Relaxed point defects in Fe9Co7 (Pm-3m)

Each is one defect in a periodic cell, named by the atoms that it adds and removes. Nearby atoms may have rearranged, and its site needn't be the most stable one. Unless it was free, the lattice is the bulk crystal's, which may come from another functional.

One interstitial Fe atom (Co28Fe37, net moment 154.4 μB), relaxed in r2SCAN with the lattice free:
65
Lattice="-5.6818 -5.6818 -5.7382 -5.6818 -5.6818 5.7381 -5.751 5.751 5.7382" pbc="T T T"
Fe -7.108 -4.258 -4.306
Co -8.523 -5.676 -2.874
Co -5.685 -2.931 -2.874
Co -8.545 -2.825 -2.874
Fe -7.108 -4.258 -1.442
Fe -9.961 -4.24 -1.447
Fe -9.977 -1.386 -1.444
Fe -4.146 -1.547 -1.132
Fe -11.385 -5.671 -0.009
Co -8.506 -5.658 -0.041
Co -5.717 -2.869 0.031
Co -8.548 -2.827 -0.005
Fe -11.422 0.047 -0.005
Co -8.583 0.008 0.027
Fe -5.703 0.01 -0.001
Co -2.824 0.024 0.031
Fe -9.828 -7.229 1.122
Fe -7.116 -4.267 1.432
Fe -12.842 -1.361 1.434
Fe -9.989 -1.398 1.433
Fe -7.134 -1.414 1.437
Fe -4.279 1.441 1.437
Fe -10.001 1.457 1.43
Fe -12.801 -7.075 1.458
Fe -9.982 -4.255 1.458
Fe -4.261 -1.432 1.481
Fe -7.151 1.458 1.473
Co -8.538 -8.519 2.864
Fe -10.668 -6.388 2.864
Co -8.444 -5.69 2.864
Co -12.055 -5.002 2.864
Co -5.699 -2.852 2.864
Co -14.248 -2.808 2.864
Co -8.55 -2.83 2.864
Co -11.41 -2.725 2.864
Co -11.422 0.05 2.864
Co -8.571 0.024 2.864
Co -5.706 0.013 2.864
Co -5.717 2.878 2.864
Fe -4.261 -1.432 4.247
Fe -12.801 -7.075 4.27
Fe -9.982 -4.255 4.27
Fe -7.116 -4.267 4.296
Fe -12.842 -1.361 4.294
Fe -9.989 -1.398 4.295
Fe -7.134 -1.414 4.291
Fe -10.001 1.457 4.297
Fe -7.151 1.458 4.254
Fe -7.15 4.308 4.297
Fe -12.924 -4.132 4.55
Co -5.717 -2.869 5.697
Co -14.249 -2.808 5.723
Co -8.548 -2.827 5.733
Fe -11.422 0.047 5.733
Co -8.583 0.008 5.701
Co -8.567 2.874 5.743
Co -5.701 2.89 5.701
Co -11.382 -2.792 5.765
Fe -7.243 1.55 6.916
Fe -12.832 -1.374 7.169
Fe -9.977 -1.386 7.171
Fe -10.014 1.467 7.172
Co -11.424 0.047 8.602
Co -8.649 0.035 8.602
Fe -10.014 1.467 10.032
